Relaxed surfaces of SbCsAl2Te2 (P-4m2)

Miller indices refer to the conventional cell with roughly a = 4.3 Å, c = 10.7 Å. A slab's termination, or an adsorbate's site, needn't be the most stable one. Unless it was free, the lattice is the bulk crystal's, which may come from another functional.

A (001) slab (4 Al, 2 Cs, 2 Sb and 4 Te atoms), relaxed in r2SCAN+rVV10:
12
Lattice="6.007 0 0 0 6.007 0 0 0 27.1629" pbc="T T F"
Cs 0 0 8.416
Te 3.003 0 10.435
Te 0 3.003 10.435
Al 4.469 1.538 12.012
Al 1.538 4.469 12.012
Sb 0 0 13.525
Sb 3.003 3.003 13.638
Al 1.465 1.465 15.151
Al 4.542 4.542 15.151
Te 3.003 0 16.727
Te 0 3.003 16.727
Cs 3.003 3.003 18.747

A (110) slab (10 Al, 5 Cs, 5 Sb and 10 Te atoms), relaxed in r2SCAN+rVV10:
30
Lattice="6.007 0 0 0 10.7829 0 0 0 31.3974" pbc="T T F"
Cs 3.146 5.772 8.65
Sb 3.035 10.696 9.289
Te 5.719 3.084 9.519
Te 0.155 7.696 9.478
Al 1.505 1.583 10.559
Al 1.669 9.106 10.916
Al 4.469 1.279 10.992
Te 2.885 2.922 12.515
Cs 0.004 5.446 12.459
Sb 0.115 10.654 12.572
Te 3.045 7.633 12.656
Al 4.487 9.192 14.122
Al 1.428 1.451 14.228
Te 5.918 3.079 15.62
Sb 3.067 0 15.699
Cs 2.913 5.391 15.699
Te 5.918 7.704 15.778
Al 1.428 9.332 17.169
Al 4.487 1.591 17.275
Te 3.045 3.15 18.741
Sb 0.115 0.129 18.825
Cs 0.004 5.337 18.938
Te 2.885 7.861 18.882
Al 4.469 9.504 20.405
Al 1.669 1.677 20.482
Al 1.505 9.2 20.839
Te 0.155 3.087 21.919
Te 5.719 7.699 21.879
Sb 3.035 0.087 22.109
Cs 3.146 5.011 22.748

A (114) slab (12 Al, 6 Cs, 6 Sb and 12 Te atoms), relaxed in r2SCAN+rVV10:
36
Lattice="6.007 0 0 0 16.1433 0 0 0 26.9799" pbc="T T F"
Te 0.249 3.003 7.99
Sb 0.137 7.277 7.98
Cs 0.028 15.372 8.199
Te 5.647 11.58 8.56
Al 4.976 5.098 8.757
Al 4.766 9.286 8.962
Te 3.081 0.62 10.077
Al 1.55 2.743 10.254
Al 1.342 7.058 10.382
Cs 2.782 12.939 10.431
Sb 2.98 4.949 10.454
Te 2.817 9.221 10.672
Te 5.96 14.59 12.15
Al 4.457 0.586 12.335
Sb 6.004 2.723 12.433
Cs 5.889 10.856 12.519
Al 4.455 4.862 12.652
Te 5.962 7.021 12.664
Te 2.959 12.352 14.316
Al 1.451 14.51 14.328
Sb 3.001 0.506 14.547
Cs 2.885 8.517 14.46
Al 1.454 2.643 14.645
Te 2.957 4.782 14.83
Te 5.821 10.151 16.307
Cs 5.785 6.433 16.549
Sb 5.983 14.423 16.526
Al 4.346 12.314 16.598
Al 4.553 0.486 16.726
Te 0.077 2.609 16.903
Al 1.763 10.086 18.018
Al 1.973 14.274 18.222
Te 2.643 7.793 18.42
Cs 3.031 4 18.781
Te 3.252 0.226 18.99
Sb 3.14 12.095 19

A (001) slab (8 Al, 4 Cs, 4 Sb and 8 Te atoms), relaxed in r2SCAN+rVV10 with the first 14 atoms held:
24
Lattice="6.007 0 0 0 6.007 0 0 0 37.9459" pbc="T T F"
Sb 0 0 13.581
Sb 3.003 3.003 13.581
Al 1.502 1.502 15.112
Al 4.505 4.505 15.112
Te 3.003 0 16.659
Te 0 3.003 16.659
Cs 0 0 18.973
Cs 3.003 3.003 18.973
Te 3.003 0 21.286
Te 0 3.003 21.286
Al 4.505 1.502 22.834
Al 1.502 4.505 22.834
Sb 0 0 24.364
Sb 3.003 3.003 24.364
Cs 0 0 8.405
Te 3.003 0 10.429
Te 0 3.003 10.429
Al 4.494 1.513 12.008
Al 1.513 4.494 12.008
Al 1.49 1.49 25.938
Al 4.517 4.517 25.938
Te 3.003 0 27.517
Te 0 3.003 27.517
Cs 3.003 3.003 29.541
